Relaxed structures from a DFT study of these cases:
- Al vacancy in Al5W (P6322)
- interstitial W in Al5W (P6322)
- W on Al's site in Al5W (P6322)
- interstitial Al in Al5W (P6322)
- W vacancy in Al5W (P6322)
- Al on W's site in Al5W (P6322)

They can include metastable forms and reference structures, such as a clean host or a free molecule. Learned potentials proposed many of the starting structures, and made any amorphous part.

A periodic cell (Al181W36), relaxed in r2SCAN:
217
Lattice="14.607 0 0 -7.3035 12.65 0 0 0 17.6692" pbc="T T T"
Al 3.327 0.001 0
Al 8.132 0.001 0
Al 5.732 1.41 0.003
Al 10.609 1.448 0.039
Al 8.149 2.785 0
Al 0.903 4.282 0.022
Al 3.267 5.627 -0.001
Al 8.146 5.617 0.001
Al -1.619 5.846 0.004
Al -4.037 7.026 0.001
Al 0.842 7.037 0
Al 3.221 8.411 0.019
Al -1.612 8.499 0.012
Al -3.964 9.839 0.01
Al 0.845 9.868 0
Al -6.24 11.176 0.006
Al 5.781 9.3 0.215
Al 13.231 1.076 0.388
W -0.041 2.773 2.126
Al 4.907 0 2.233
Al 2.486 1.402 2.225
Al 7.323 1.409 2.215
W 4.885 2.806 2.217
W 9.711 2.844 2.225
Al 2.441 4.197 2.235
Al 7.301 4.225 2.216
Al 12.15 4.25 2.191
Al -0.016 5.62 2.208
Al 4.855 5.585 2.224
Al 9.731 5.644 2.214
W 2.421 7.003 2.22
W -2.437 7.06 2.226
W 7.284 7.062 2.178
Al -4.846 8.448 2.232
Al 0.013 8.436 2.224
Al 2.448 9.84 2.205
Al -2.411 9.856 2.226
Al 7.356 9.851 2.239
W -4.829 11.248 2.225
W 0.017 11.246 2.212
W 4.902 11.228 2.156
Al -7.24 12.598 2.239
Al 2.438 12.623 2.198
Al 12.006 1.482 2.409
Al 4.796 8.356 2.353
Al 6.528 0.002 4.428
Al 4.061 1.421 4.431
Al 8.926 1.425 4.424
Al 13.776 1.421 4.42
Al 1.592 2.782 4.408
Al 6.491 2.796 4.421
Al -0.803 4.205 4.403
Al 4.079 4.195 4.434
Al 8.933 4.235 4.425
Al 1.594 5.63 4.423
Al -3.258 5.656 4.422
Al 6.479 5.652 4.416
Al -0.819 7.008 4.421
Al 8.91 7.021 4.417
Al -3.219 8.445 4.431
Al 1.647 8.433 4.421
Al 6.524 8.439 4.432
Al -5.675 9.866 4.441
Al -0.81 9.857 4.427
Al 4.051 9.874 4.43
Al -3.241 11.233 4.435
Al 1.613 11.225 4.424
Al 6.475 11.223 4.421
Al -5.642 12.648 4.435
Al 11.313 2.854 4.487
Al 4.015 6.973 4.46
Al 4.075 12.62 4.454
Al -0.001 0.001 6.634
Al 4.874 0.002 6.636
Al 9.734 0.005 6.639
W 2.434 1.409 6.625
W 7.303 1.409 6.628
W 12.168 1.41 6.642
Al -0.006 2.813 6.617
Al 4.872 2.811 6.632
Al 9.722 2.814 6.643
Al -2.428 4.232 6.648
Al 2.428 4.211 6.631
Al 7.298 4.221 6.63
W -0.004 5.621 6.627
W 4.865 5.619 6.629
W 9.737 5.627 6.625
Al -2.434 7.032 6.63
Al 2.422 7.024 6.636
Al 7.304 7.03 6.626
Al -4.869 8.433 6.637
Al -0.001 8.432 6.629
Al 4.865 8.432 6.64
W -2.433 9.841 6.629
W 2.436 9.836 6.625
W 7.303 9.843 6.633
Al -4.867 11.248 6.636
Al 0.003 11.246 6.63
Al 4.874 11.243 6.633
Al 3.224 0.001 8.835
Al 8.091 0.001 8.835
Al 12.962 0.001 8.835
Al 0.821 1.426 8.83
Al 5.692 1.426 8.836
Al 10.558 1.428 8.839
Al -1.611 2.796 8.834
Al 3.257 2.793 8.832
Al 8.12 2.796 8.841
Al 0.788 4.217 8.833
Al 5.658 4.217 8.835
Al 10.524 4.22 8.835
Al -1.612 5.648 8.839
Al 3.255 5.641 8.834
Al 8.123 5.644 8.831
Al -4.049 7.012 8.835
Al 0.819 7.009 8.838
Al 5.692 7.005 8.831
Al -1.646 8.436 8.834
Al 3.22 8.433 8.834
Al 8.091 8.436 8.837
Al -4.047 9.86 8.837
Al 0.816 9.857 8.829
Al 5.692 9.857 8.836
Al -6.482 11.227 8.84
Al -1.611 11.227 8.834
Al 3.254 11.225 8.831
Al -0.001 0.002 11.035
Al 4.874 0.001 11.034
Al 2.436 1.405 11.034
Al 7.306 1.407 11.04
Al 12.178 1.409 11.037
W -0.001 2.81 11.037
W 4.871 2.812 11.04
W 9.74 2.817 11.044
Al 2.434 4.22 11.033
Al 7.302 4.221 11.041
Al 12.168 4.221 11.03
Al 0.001 5.623 11.044
Al 4.869 5.621 11.039
Al 9.725 5.629 11.033
W -2.438 7.034 11.041
W 2.434 7.026 11.045
W 7.299 7.032 11.042
Al -0.006 8.432 11.04
Al 4.876 8.421 11.022
Al 9.731 8.442 11.038
Al -2.432 9.842 11.038
Al 2.418 9.838 11.027
W -4.87 11.244 11.045
W 0 11.244 11.041
W 4.865 11.243 11.028
Al 2.431 12.648 11.03
Al 7.297 9.84 11.053
Al 1.661 0.005 13.235
Al 6.528 0.001 13.242
Al 11.378 0.033 13.216
Al 4.063 1.42 13.235
Al 8.917 1.428 13.246
Al 13.779 1.43 13.248
Al 1.629 2.787 13.229
Al 6.494 2.796 13.242
Al 11.355 2.779 13.239
Al -0.78 4.214 13.237
Al 4.084 4.208 13.239
Al 8.951 4.22 13.248
Al 6.484 5.645 13.248
Al 11.318 5.681 13.21
Al 4.045 6.996 13.247
Al 8.897 7.023 13.247
Al 1.629 8.418 13.244
Al -3.225 8.458 13.236
Al 4.009 9.798 13.182
Al -0.812 9.857 13.248
Al -3.243 11.232 13.238
Al 1.622 11.228 13.245
Al 1.606 5.631 13.252
Al -0.825 7.001 13.253
Al 6.5 8.448 13.267
Al 8.895 9.871 13.262
Al 6.472 11.232 13.25
Al 12.099 4.298 15.315
Al 4.702 11.17 15.261
Al 4.907 0.003 15.437
Al 0.064 0.056 15.431
W 2.475 1.405 15.444
Al 0.053 2.802 15.431
Al 4.893 2.797 15.443
Al 2.458 4.205 15.438
Al 7.317 4.217 15.445
W 4.867 5.593 15.443
Al -2.449 7.069 15.445
Al -4.863 8.456 15.435
W 2.407 9.809 15.445
Al -4.818 11.251 15.445
Al 9.742 0.029 15.472
W 7.321 1.407 15.458
W 12.206 1.426 15.514
Al 9.751 2.813 15.465
W -0.02 5.59 15.492
W 9.724 5.65 15.45
Al 2.427 7.009 15.456
Al 7.287 7.033 15.462
Al -0.003 8.428 15.454
Al 4.846 8.402 15.478
W -2.419 9.847 15.452
W 7.262 9.88 15.544
Al 0.019 11.244 15.455
Al 5.926 11.581 17.282
Al -1.521 3.355 17.453
Al 8.206 8.372 17.647
Al 3.305 11.205 17.63
Al 1.065 1.477 17.663
Al 3.34 2.814 17.66
Al 5.692 4.154 17.658
Al 10.524 4.242 17.65
Al 5.684 6.808 17.666
Al -1.571 11.244 17.666

A periodic cell (Al181W36), relaxed in r2SCAN:
217
Lattice="14.607 0 0 -7.3035 12.65 0 0 0 17.6692" pbc="T T T"
Al 8.127 0.06 0.014
Al 5.775 1.4 0.011
Al 10.583 1.429 0.002
Al 3.499 2.737 0.008
Al 8.167 2.804 -0.001
Al 5.761 4.213 0.002
Al 10.566 4.212 0.002
Al 8.167 5.62 0.005
Al -1.564 5.659 0.041
Al -4.024 6.996 0.002
Al 3.337 8.492 0.024
Al -4.027 9.827 0.002
Al 5.701 9.838 0.001
Al 0.815 10.056 0.006
Al -1.602 11.237 0.003
Al 3.277 11.247 0.001
Al 5.655 12.622 0.021
Al 0.913 0.859 0.217
Al 1.058 5.284 0.39
W 2.393 6.984 2.128
Al 4.892 0.01 2.233
Al 2.487 1.412 2.24
Al 7.327 1.417 2.228
Al 12.186 1.401 2.206
W 0.033 2.789 2.157
W 4.909 2.809 2.227
W 9.755 2.807 2.213
Al 2.498 4.159 2.24
Al 7.341 4.211 2.234
Al 12.176 4.185 2.199
Al 4.92 5.614 2.227
Al 9.757 5.62 2.216
W 7.319 7.017 2.219
W -2.462 7.056 2.227
Al -4.872 8.436 2.217
Al 4.875 8.408 2.237
Al -0.023 8.462 2.193
Al 2.419 9.832 2.209
Al 7.289 9.796 2.226
Al -2.442 9.855 2.215
W 4.855 11.214 2.221
W -4.889 11.274 2.179
W -0.002 11.271 2.228
Al 2.448 12.648 2.226
Al -0.167 5.694 2.41
Al 7.23 12.567 2.355
Al 1.655 0 4.434
Al 6.519 0.007 4.432
Al -0.818 1.436 4.432
Al 4.063 1.427 4.442
Al 8.928 1.418 4.429
Al 1.606 2.784 4.423
Al 6.498 2.794 4.436
Al 11.351 2.787 4.425
Al 4.096 4.209 4.437
Al 8.962 4.214 4.429
Al -3.247 5.637 4.426
Al 1.603 5.632 4.421
Al 6.495 5.632 4.433
Al 4.026 6.994 4.409
Al 8.926 7.007 4.423
Al -3.24 8.446 4.427
Al 1.631 8.416 4.404
Al 6.513 8.406 4.436
Al 4.028 9.841 4.424
Al -5.694 9.863 4.418
Al -0.824 9.868 4.424
Al -3.263 11.233 4.419
Al 1.615 11.22 4.423
Al 4.082 12.644 4.423
Al -0.794 4.182 4.456
Al -0.86 7.066 4.489
Al 6.449 11.184 4.461
W 2.434 1.404 6.634
W 7.306 1.403 6.631
W 12.175 1.397 6.627
Al 0.005 2.805 6.634
Al 4.871 2.809 6.638
Al 9.741 2.807 6.631
Al 2.434 4.212 6.636
Al 7.309 4.213 6.637
Al 12.169 4.216 6.641
W -0.004 5.621 6.643
W 4.869 5.62 6.627
W 9.738 5.621 6.63
Al -2.451 7.026 6.645
Al 2.429 7.024 6.619
Al 7.306 7.022 6.634
Al 0.007 8.443 6.65
Al 4.862 8.422 6.633
Al 9.732 8.432 6.632
W -2.435 9.838 6.627
W 2.43 9.833 6.629
W 7.3 9.83 6.63
Al -4.868 11.241 6.627
Al 0 11.243 6.632
Al 4.856 11.235 6.638
Al -2.435 12.644 6.638
Al 2.433 12.643 6.631
Al 7.299 12.643 6.642
Al 0.824 1.418 8.837
Al 5.691 1.421 8.839
Al 10.554 1.418 8.83
Al 3.256 2.788 8.841
Al 8.127 2.788 8.835
Al 12.992 2.786 8.832
Al 0.789 4.212 8.836
Al 5.659 4.212 8.836
Al 10.525 4.212 8.836
Al -1.615 5.639 8.841
Al 3.256 5.637 8.832
Al 8.127 5.637 8.837
Al 0.824 7.007 8.836
Al 5.691 7.004 8.834
Al 10.554 7.007 8.842
Al -1.649 8.431 8.837
Al 3.222 8.428 8.835
Al 8.092 8.428 8.837
Al -4.05 9.855 8.833
Al 0.823 9.859 8.84
Al 5.689 9.852 8.836
Al -1.614 11.223 8.837
Al 3.254 11.22 8.84
Al 8.127 11.216 8.832
Al -4.081 12.647 8.838
Al 0.789 12.647 8.836
Al 5.655 12.644 8.836
Al 4.862 0.003 11.04
Al 7.306 1.403 11.039
Al 12.156 1.399 11.028
W -0.004 2.804 11.03
W 4.869 2.805 11.046
W 9.738 2.804 11.043
Al 2.434 4.213 11.037
Al 7.309 4.212 11.035
Al 12.169 4.208 11.032
Al 0.005 5.62 11.039
Al 4.871 5.616 11.035
Al 9.741 5.618 11.041
W -2.432 7.027 11.046
W 2.434 7.021 11.039
W 7.306 7.022 11.042
Al -0.004 8.432 11.031
Al 4.869 8.431 11.035
Al 9.737 8.432 11.042
Al -2.447 9.84 11.035
Al 2.436 9.834 11.046
Al 7.304 9.832 11.041
W -4.873 11.242 11.044
W -0.004 11.245 11.042
W 4.868 11.237 11.046
Al 2.429 12.643 11.041
Al 7.31 12.632 11.023
Al 2.428 1.401 11.054
Al 6.513 0.019 13.237
Al 8.926 1.418 13.25
Al 13.747 1.359 13.184
Al 6.495 2.793 13.24
Al 11.36 2.788 13.247
Al -0.794 4.243 13.217
Al 4.096 4.216 13.236
Al 8.962 4.211 13.243
Al -3.256 5.638 13.247
Al 6.498 5.631 13.236
Al -0.818 6.989 13.241
Al 4.063 6.998 13.231
Al 8.928 7.007 13.244
Al 1.655 8.425 13.239
Al 6.519 8.418 13.24
Al -5.688 9.855 13.25
Al -0.854 9.891 13.212
Al -3.275 11.233 13.248
Al 6.48 11.207 13.249
Al 4.064 12.629 13.246
Al 1.631 0.008 13.268
Al 4.026 1.431 13.263
Al 1.603 2.793 13.252
Al 1.606 5.641 13.25
Al -3.222 8.431 13.25
Al 4.041 9.842 13.254
Al 1.609 11.212 13.255
Al -0.167 2.731 15.262
Al -0.073 8.508 15.318
Al 4.875 0.016 15.436
W 12.145 1.369 15.446
Al 4.92 2.811 15.446
Al 7.341 4.214 15.439
Al 2.498 4.266 15.433
W 4.909 5.616 15.446
Al 2.487 7.013 15.433
Al 7.327 7.008 15.445
Al -4.856 8.427 15.447
Al 4.892 8.415 15.44
W 7.301 9.804 15.445
Al -0.014 11.279 15.447
W 2.394 1.44 15.545
W 7.319 1.408 15.454
Al 9.757 2.805 15.456
Al -2.431 4.24 15.473
W 0.033 5.636 15.515
W 9.755 5.618 15.46
Al -2.421 7.024 15.467
W 2.414 9.801 15.493
W -2.448 9.861 15.452
Al -4.885 11.243 15.463
Al 4.862 11.22 15.458
Al 2.431 12.639 15.455
Al 7.281 12.613 15.48
Al 1.058 3.139 17.283
Al 0.912 7.564 17.456
Al -1.564 2.766 17.632
Al -3.966 12.582 17.649
Al 3.499 5.688 17.665
Al 5.775 7.025 17.661
Al 8.126 8.365 17.659
Al -1.648 8.453 17.652
Al 8.119 11.018 17.667

A periodic cell (Al180W37), relaxed in r2SCAN:
217
Lattice="14.607 0 0 -7.3035 12.65 0 0 0 17.6692" pbc="T T T"
Al 3.202 0.01 0.001
Al 12.973 0.142 0.013
Al 5.639 1.448 0
Al 3.299 2.804 0.005
Al 7.988 2.937 0.049
Al 5.646 4.263 0.005
Al 1.12 4.4 0.006
Al 10.442 4.528 0.021
Al -1.601 5.81 0.026
Al -1.651 8.469 0.016
Al 3.235 8.461 -0.001
Al 8.076 8.481 0.002
Al 0.811 9.825 0.007
Al -1.758 11.16 0.034
Al -6.513 11.279 0.001
W -1.066 3.325 0.102
Al 0.437 12.451 0.055
Al 11.418 2.316 0.207
Al 9.752 0.035 2.089
Al 0.056 0 2.241
Al 4.874 0.006 2.233
Al 2.477 1.415 2.226
Al 7.309 1.399 2.21
W 4.907 2.818 2.222
W 9.703 2.817 2.165
Al 12.144 4.237 2.198
Al -0.023 5.589 2.19
Al 4.883 5.649 2.222
Al 9.706 5.676 2.241
W 2.412 7.007 2.193
W -2.458 7.062 2.235
W 7.291 7.062 2.219
Al -0.02 8.421 2.227
Al 4.861 8.459 2.213
Al 9.716 8.466 2.235
Al -2.454 9.825 2.237
Al 2.423 9.862 2.2
Al 7.295 9.867 2.215
W -4.858 11.249 2.217
W 4.872 11.278 2.199
Al 12.299 1.388 2.315
W 0.111 2.801 2.318
Al 2.52 4.201 2.289
Al 7.296 4.261 2.251
W -0.044 11.206 2.256
Al 1.66 0.021 4.433
Al 6.521 0.003 4.43
Al 11.364 0.004 4.419
Al 4.081 1.426 4.443
Al 8.927 1.409 4.395
Al 6.509 2.793 4.426
Al 11.351 2.798 4.412
Al -0.783 4.218 4.447
Al 4.121 4.222 4.448
Al 8.955 4.217 4.424
Al 1.606 5.63 4.423
Al -3.259 5.65 4.424
Al 6.487 5.667 4.437
Al -0.817 7.009 4.426
Al 4.035 7.022 4.418
Al 8.91 7.033 4.438
Al -3.238 8.436 4.442
Al 1.638 8.444 4.407
Al 6.508 8.452 4.424
Al -0.827 9.845 4.437
Al -5.694 9.876 4.433
Al 4.043 9.873 4.412
Al -3.245 11.232 4.43
Al 1.622 11.241 4.401
Al 6.478 11.245 4.431
Al -0.787 1.425 4.488
Al 1.661 2.791 4.478
Al 9.736 0.002 6.618
W 2.449 1.406 6.646
W 7.312 1.408 6.632
W 12.175 1.409 6.636
Al 4.885 2.813 6.643
Al 9.74 2.809 6.624
Al -2.434 4.214 6.636
Al 2.448 4.227 6.649
Al 7.313 4.224 6.635
W 0.001 5.621 6.633
W 4.876 5.632 6.632
W 9.74 5.626 6.628
Al -2.432 7.025 6.638
Al 2.431 7.031 6.622
Al 7.304 7.038 6.634
Al -4.869 8.44 6.639
Al 0.004 8.43 6.626
Al 4.868 8.442 6.624
W -2.434 9.837 6.634
W 2.436 9.841 6.621
W 7.304 9.843 6.632
Al -4.862 11.249 6.638
Al 0.008 11.242 6.625
Al 4.869 11.251 6.626
Al -2.425 12.648 6.639
Al 0.01 2.819 6.657
Al -7.292 12.645 6.653
Al 3.233 0.001 8.844
Al 12.965 0.001 8.838
Al 5.697 1.422 8.842
Al 10.563 1.425 8.831
Al -1.608 2.8 8.842
Al 3.267 2.793 8.843
Al 8.131 2.793 8.836
Al 0.796 4.221 8.85
Al 5.666 4.22 8.838
Al 10.535 4.217 8.836
Al -1.613 5.637 8.843
Al 3.262 5.643 8.836
Al 8.132 5.642 8.837
Al -4.044 7.012 8.837
Al 0.821 7.007 8.837
Al 5.696 7.014 8.833
Al -1.642 8.431 8.837
Al 3.23 8.425 8.821
Al 8.096 8.435 8.838
Al -4.047 9.859 8.838
Al 0.823 9.852 8.827
Al 5.691 9.857 8.831
Al -6.478 11.228 8.843
Al -1.612 11.223 8.834
Al 3.258 11.224 8.824
Al 0.792 12.647 8.829
Al 0.831 1.427 8.851
Al 0.002 0.007 11.045
Al 2.444 1.406 11.047
Al 7.307 1.401 11.048
Al 12.183 1.423 11.032
W 4.878 2.811 11.048
W 9.743 2.808 11.039
Al 2.443 4.214 11.04
Al 7.305 4.214 11.031
Al -0.003 5.614 11.05
Al 4.874 5.623 11.038
Al 9.749 5.626 11.038
W -2.436 7.028 11.047
W 2.438 7.017 11.039
W 7.305 7.028 11.039
Al -4.87 8.437 11.036
Al -0.003 8.423 11.034
Al 4.874 8.428 11.036
Al -2.443 9.837 11.04
Al 2.445 9.811 11.012
Al 7.303 9.84 11.038
W -4.866 11.248 11.047
W -0.01 11.235 11.03
W 4.87 11.238 11.034
Al -2.427 12.646 11.047
Al 2.432 12.643 11.015
W 0.008 2.811 11.053
Al -2.432 4.22 11.06
Al 11.433 0.014 13.175
Al 8.933 1.452 13.242
Al 4.104 4.215 13.238
Al 8.945 4.248 13.219
Al 1.604 5.624 13.247
Al 6.488 5.651 13.239
Al 4.049 7.014 13.244
Al 8.916 7.024 13.233
Al -3.24 8.422 13.248
Al 1.642 8.39 13.238
Al 6.509 8.441 13.239
Al -0.852 9.83 13.233
Al -5.694 9.866 13.241
Al 4.049 9.856 13.238
Al 1.571 11.122 13.153
Al 6.491 11.229 13.242
Al 1.647 0.005 13.251
Al 6.537 -0.001 13.264
Al -0.815 1.434 13.266
Al 4.064 1.422 13.253
Al 1.622 2.792 13.254
Al 6.505 2.785 13.258
Al 11.357 2.806 13.262
Al -0.801 4.199 13.276
Al -3.245 5.626 13.27
Al -0.826 6.992 13.252
Al -3.256 11.226 13.255
Al 2.442 12.43 15.131
W 2.473 1.396 15.447
W 12.082 1.358 15.439
Al 9.744 2.946 15.425
Al 2.498 4.215 15.412
Al 7.298 4.256 15.44
W 4.888 5.636 15.446
W 9.712 5.671 15.442
Al 7.299 7.061 15.444
Al -0.017 8.409 15.432
Al 4.866 8.446 15.446
Al 9.715 8.458 15.432
W 2.422 9.781 15.43
Al -0.027 11.182 15.45
Al 14.596 0.008 15.462
W 7.379 1.399 15.529
Al 0.054 2.795 15.492
Al 4.901 2.813 15.455
W 0.005 5.61 15.484
Al -2.456 7.028 15.456
Al 2.444 7.011 15.45
W -2.455 9.824 15.458
W 7.297 9.852 15.454
Al 4.893 11.249 15.454
Al -4.878 11.257 15.456
Al -2.421 12.638 15.466
Al 12.188 4.18 15.574
Al 9.647 1.085 17.164
Al 0.851 7.094 17.646
Al 3.25 11.241 17.611
Al 0.848 1.479 17.662
Al 3.354 5.704 17.664
Al 8.069 5.723 17.665
Al -4.069 7.132 17.663
Al 5.7 7.073 17.661
Al -4.108 9.871 17.665
Al 5.685 9.909 17.664

A periodic cell (Al180W37), relaxed in r2SCAN:
217
Lattice="14.607 0 0 -7.3035 12.65 0 0 0 17.6692" pbc="T T T"
Al 8.114 0.134 0.031
Al 5.74 1.416 0.003
Al 10.597 1.422 0.017
Al 10.57 4.212 0.017
Al 3.586 5.622 0.027
Al 8.176 5.626 0.007
Al -4.007 6.991 0.004
Al -4.028 9.806 0.006
Al 5.737 9.842 0.003
Al 0.83 10.211 0.039
Al -1.608 11.241 0.006
Al 3.312 11.267 0.008
Al 5.705 12.617 0.024
Al 13.037 2.672 0.054
Al -1.537 5.608 0.056
Al 3.424 8.503 0.052
Al 1.148 5.635 0.29
Al 2.382 1.437 2.148
W 2.425 7.027 2.138
Al -0.003 8.443 2.146
Al 4.864 0.032 2.24
Al 9.735 0.002 2.241
Al 14.557 0.016 2.19
Al 7.293 1.437 2.233
Al 12.156 1.384 2.243
W 4.871 2.831 2.211
W 9.733 2.811 2.22
Al 2.428 4.21 2.209
Al 7.332 4.223 2.237
Al 12.153 4.187 2.234
Al 4.932 5.629 2.244
Al 9.757 5.627 2.222
W -2.444 7.05 2.225
W 7.332 7.032 2.221
Al -4.86 8.438 2.224
Al 2.421 9.843 2.215
Al 7.3 9.838 2.214
Al -2.433 9.854 2.209
W 4.844 11.219 2.232
W -4.892 11.272 2.168
W -0.021 11.301 2.246
W -0.063 2.833 2.324
Al 4.903 8.422 2.26
Al -0.14 5.624 2.385
Al 1.624 0.022 4.402
Al 6.503 0.014 4.436
Al 4.023 1.439 4.412
Al 8.91 1.425 4.433
Al 13.773 1.407 4.439
Al 1.605 2.8 4.43
Al 6.471 2.807 4.433
Al 11.351 2.79 4.435
Al 4.074 4.226 4.423
Al 8.955 4.216 4.436
Al -3.253 5.642 4.438
Al 1.599 5.643 4.422
Al 6.496 5.647 4.441
Al 4.027 7.007 4.42
Al 8.928 7.014 4.428
Al -3.226 8.445 4.425
Al 1.631 8.433 4.402
Al 6.523 8.432 4.434
Al -5.688 9.869 4.414
Al -0.825 9.86 4.414
Al 4.036 9.851 4.431
Al -3.271 11.239 4.409
Al 1.607 11.226 4.431
Al 6.479 11.224 4.418
Al 4.066 12.636 4.441
Al -0.82 4.2 4.497
Al -0.839 7.053 4.462
Al 4.86 0.004 6.627
W 2.428 1.409 6.626
W 7.297 1.407 6.63
W 12.168 1.401 6.636
Al 4.86 2.812 6.628
Al 9.734 2.809 6.638
Al 2.426 4.221 6.63
Al 7.302 4.216 6.639
W 4.867 5.624 6.631
W 9.729 5.627 6.639
Al -2.444 7.03 6.641
Al 2.425 7.032 6.622
Al 7.303 7.029 6.635
Al -4.872 8.438 6.628
Al 0.004 8.444 6.636
Al 4.865 8.426 6.633
W -2.437 9.845 6.624
W 2.429 9.837 6.634
W 7.299 9.833 6.627
Al -0.007 11.245 6.63
Al 4.867 11.237 6.635
Al -4.875 11.251 6.616
Al 2.429 12.648 6.636
Al 7.3 12.643 6.618
Al -0.001 2.803 6.65
Al 12.155 4.219 6.65
W -0.005 5.628 6.651
Al 0.819 1.415 8.834
Al 5.691 1.423 8.832
Al 10.558 1.416 8.84
Al 3.256 2.792 8.83
Al 8.129 2.789 8.837
Al 12.992 2.785 8.842
Al 0.789 4.208 8.84
Al 5.66 4.211 8.833
Al 10.527 4.211 8.846
Al -1.615 5.637 8.846
Al 3.254 5.639 8.832
Al 8.126 5.639 8.839
Al 0.821 7.006 8.839
Al 5.69 7.004 8.836
Al 10.558 7.009 8.841
Al -1.646 8.43 8.833
Al 3.223 8.429 8.836
Al 8.095 8.428 8.833
Al -4.055 9.858 8.823
Al 0.822 9.858 8.838
Al 5.688 9.851 8.833
Al -1.615 11.224 8.831
Al 3.255 11.222 8.839
Al 8.123 11.221 8.825
Al -4.084 12.648 8.827
Al 0.789 12.645 8.835
Al 5.658 12.641 8.834
Al 4.869 -0.001 11.024
Al 2.433 1.405 11.033
Al 7.314 1.404 11.034
Al 12.167 1.391 11.039
W -0.001 2.796 11.046
W 4.875 2.807 11.039
Al -2.428 4.204 11.046
Al 2.441 4.212 11.035
Al 7.316 4.212 11.033
Al 0.008 5.603 11.046
Al 4.873 5.609 11.034
Al 9.748 5.614 11.047
W -2.429 7.022 11.047
W 2.433 7.019 11.042
W 7.308 7.019 11.042
Al -4.865 8.423 11.037
Al -0.003 8.427 11.026
Al 4.868 8.427 11.031
Al -2.453 9.833 11.025
Al 7.305 9.824 11.027
W -4.875 11.241 11.038
W 0.001 11.242 11.041
W 4.869 11.23 11.048
Al 2.433 12.636 11.045
Al 7.304 12.634 11.019
W 9.747 2.799 11.052
Al 2.434 9.831 11.052
Al 1.648 0.001 13.226
Al 6.529 0.027 13.226
Al 4.059 1.437 13.226
Al 13.773 1.379 13.224
Al 1.604 2.798 13.244
Al 6.509 2.801 13.236
Al 4.087 4.201 13.248
Al 8.972 4.202 13.249
Al 6.504 5.62 13.234
Al -0.818 6.957 13.225
Al 4.07 6.985 13.225
Al 8.938 6.996 13.245
Al 1.665 8.408 13.248
Al 6.52 8.397 13.234
Al 8.93 9.829 13.235
Al -0.873 9.912 13.187
Al -3.276 11.239 13.232
Al 6.475 11.172 13.227
Al 8.934 1.412 13.253
Al 11.369 2.784 13.261
Al -0.782 4.201 13.261
Al -3.244 5.617 13.258
Al 1.615 5.627 13.257
Al -3.215 8.416 13.251
Al 4.037 9.829 13.26
Al 1.611 11.198 13.269
Al 4.071 12.623 13.252
Al -0.133 8.525 15.232
Al 4.891 0.028 15.407
W 2.459 1.419 15.426
Al -0.054 2.682 15.398
Al 4.913 2.816 15.45
Al 7.35 4.213 15.437
W 4.925 5.612 15.443
Al 2.528 6.966 15.44
Al 7.345 6.992 15.447
Al -4.85 8.408 15.449
Al 4.905 8.401 15.438
W 7.31 9.761 15.422
W -2.469 9.877 15.447
Al -4.89 11.226 15.442
Al -0.024 11.295 15.449
Al 7.264 12.525 15.402
W 7.325 1.419 15.454
W 12.152 1.367 15.452
Al 9.77 2.797 15.467
Al -2.388 4.191 15.513
Al 2.477 4.232 15.479
W 0.039 5.621 15.521
W 9.769 5.602 15.463
Al -2.422 6.992 15.473
W 2.401 9.769 15.534
Al 4.862 11.202 15.46
Al 2.429 12.639 15.47
Al 1.001 7.845 17.318
W 1.002 0.955 17.562
Al 0.907 3.391 17.597
Al -1.63 8.442 17.635
Al 8.13 11.078 17.625
Al -3.947 12.559 17.647
Al 3.386 2.686 17.667
Al 8.17 2.829 17.665
Al 5.772 4.186 17.663
Al 5.805 7.03 17.664
Al 8.147 8.391 17.662
